Relaxed crystal structures

SrGaSiH (P63mc), relaxed in r2SCAN:
{"group": "P6_3mc", "cell": {"a": 4.147, "c": 10.183}, "sites": [["Sr", "2a", 0, 0, 0], ["Ga", "2b", "1/3", "2/3", 0.2271], ["Si", "2b", "1/3", "2/3", 0.7693], ["H", "2b", "1/3", "2/3", 0.0573]]}

BaGaSiH (P63mc), relaxed in r2SCAN:
{"group": "P6_3mc", "cell": {"a": 4.232, "c": 10.719}, "sites": [["Ba", "2a", 0, 0, 0], ["Ga", "2b", "1/3", "2/3", 0.2303], ["Si", "2b", "1/3", "2/3", 0.7701], ["H", "2b", "1/3", "2/3", 0.0694]]}

SrGaSiH (P-3m1), relaxed in r2SCAN:
{"group": "P-3m1", "cell": {"a": 4.164, "c": 10.038}, "sites": [["Sr", "1a", 0, 0, 0], ["Sr", "1b", 0, 0, 0.5], ["Ga", "2d", "1/3", "2/3", 0.231], ["Si", "2d", "2/3", "1/3", 0.2861], ["H", "2d", "1/3", "2/3", 0.0602]]}

CaGaSiH (P-3m1), relaxed in r2SCAN:
{"group": "P-3m1", "cell": {"a": 4.064, "c": 9.583}, "sites": [["Ca", "1a", 0, 0, 0], ["Ca", "1b", 0, 0, 0.5], ["Ga", "2d", "1/3", "2/3", 0.2293], ["Si", "2d", "2/3", "1/3", 0.2918], ["H", "2d", "1/3", "2/3", 0.05]]}
